Relaxed crystal structures

AgVO3 (C2/c), relaxed in r2SCAN+U:
{"group": "C2/c", "cell": {"a": 10.737, "b": 9.978, "c": 5.775, "beta": 110.85}, "sites": [["Ag", "4e", 0, 0.9121, 0.25], ["Ag", "4e", 0, 0.2401, 0.25], ["V", "8f", 0.3152, 0.0833, 0.266], ["O", "8f", 0.1494, 0.0814, 0.1568], ["O", "8f", 0.3696, 0.2373, 0.3587], ["O", "8f", 0.3688, 0.0324, 1.0204]]}

Ag3VO4 (I-42m), relaxed in r2SCAN+U:
{"group": "I-42m", "cell": {"a": 4.974, "c": 9.815}, "sites": [["V", "2a", 0, 0, 0], ["Ag", "2b", 0, 0, 0.5], ["Ag", "4d", 0, 0.5, 0.25], ["O", "8i", 0.2004, 0.2004, 0.1011]]}

KAgV2O6 (C2/c), relaxed in r2SCAN+U:
{"group": "C2/c", "cell": {"a": 10.69, "b": 10.013, "c": 5.788, "beta": 103.67}, "sites": [["Ag", "4e", 0, 0.9045, 0.25], ["K", "4e", 0, 0.3015, 0.25], ["V", "8f", 0.2885, 0.0864, 0.2248], ["O", "8f", 0.1291, 0.0858, 0.1568], ["O", "8f", 0.3447, 0.2384, 0.2856], ["O", "8f", 0.3478, 0.014, -0.0138]]}

CaAgVO4 (Imma), relaxed in r2SCAN+U:
{"group": "Imma", "cell": {"a": 6.053, "b": 7.069, "c": 8.719}, "sites": [["Ca", "4a", 0, 0, 0], ["Ag", "4d", 0.25, 0.25, 0.75], ["V", "4e", 0, 0.25, 0.3833], ["O", "8h", 0, 0.0552, 0.2716], ["O", "8i", 0.2581, 0.25, 0.0027]]}

LiAgVO4 (Imma), relaxed in r2SCAN+U:
{"group": "Imma", "cell": {"a": 5.951, "b": 6.118, "c": 8.85}, "sites": [["Ag", "4a", 0, 0, 0], ["Li", "4d", 0.25, 0.25, 0.75], ["V", "4e", 0, 0.25, 0.3922], ["O", "8h", 0, 0.0248, 0.2851], ["O", "8i", 0.2543, 0.25, 0.9904]]}

AgHgVO4 (Imma), relaxed in r2SCAN+U:
{"group": "Imma", "cell": {"a": 6.872, "b": 7.273, "c": 8.087}, "sites": [["Hg", "4a", 0, 0, 0], ["Ag", "4d", 0.25, 0.25, 0.75], ["V", "4e", 0, 0.25, 0.367], ["O", "8h", 0, 0.049, 0.2481], ["O", "8i", 0.298, 0.25, 0.0128]]}

Ag2VO4 (C2/m), relaxed in r2SCAN+U:
{"group": "C2/m", "cell": {"a": 11.23, "b": 5.742, "c": 6.656, "beta": 120.67}, "sites": [["Ag", "2a", 0, 0, 0], ["Ag", "2c", 0, 0, 0.5], ["Ag", "4f", 0.25, 0.25, 0.5], ["V", "4i", 0.3892, 0, 0.1384], ["O", "4i", 0.31, 0, 0.297], ["O", "4i", 0.2765, 0, 0.8564], ["O", "8j", 0.0042, 0.2437, 0.7844]]}

Ag2VO4 (P-1), relaxed in r2SCAN+U:
{"group": "P-1", "cell": {"a": 5.524, "b": 5.986, "c": 6.881, "alpha": 103.31, "beta": 94.54, "gamma": 117.11}, "sites": [["Ag", "1a", 0, 0, 0], ["Ag", "1b", 0, 0, 0.5], ["Ag", "2i", 0.2845, 0.5848, 0.1193], ["V", "2i", 0.3882, 0.7564, 0.6597], ["O", "2i", 0.2427, 0.0361, 0.2889], ["O", "2i", 0.2549, 0.9773, 0.714], ["O", "2i", 0.2667, 0.568, 0.4191], ["O", "2i", 0.3107, 0.5631, 0.8149]]}

AgHgVO4 (Fdd2), relaxed in r2SCAN+U:
{"group": "Fdd2", "cell": {"a": 6.967, "b": 11.578, "c": 10.1}, "sites": [["V", "8a", 0, 0, 0], ["Hg", "8a", 0, 0, 0.3498], ["Ag", "8a", 0, 0, 0.6603], ["O", "16b", 0.1381, 0.913, 0.106], ["O", "16b", 0.1428, 0.0782, 0.8995]]}

AgPdVO4 (Fdd2), relaxed in r2SCAN+U:
{"group": "Fdd2", "cell": {"a": 6.034, "b": 11.903, "c": 10.037}, "sites": [["V", "8a", 0, 0, 0], ["Pd", "8a", 0, 0, 0.37], ["Ag", "8a", 0, 0, 0.6595], ["O", "16b", 0.1203, 0.9045, 0.104], ["O", "16b", 0.1928, 0.0634, 0.8923]]}

CaAgVO4 (Fdd2), relaxed in r2SCAN+U:
{"group": "Fdd2", "cell": {"a": 6.274, "b": 12.412, "c": 10.124}, "sites": [["V", "8a", 0, 0, 0], ["Ca", "8a", 0, 0, 0.3105], ["Ag", "8a", 0, 0, 0.6672], ["O", "16b", 0.1306, 0.9179, 0.1098], ["O", "16b", 0.1784, 0.0694, 0.9033]]}
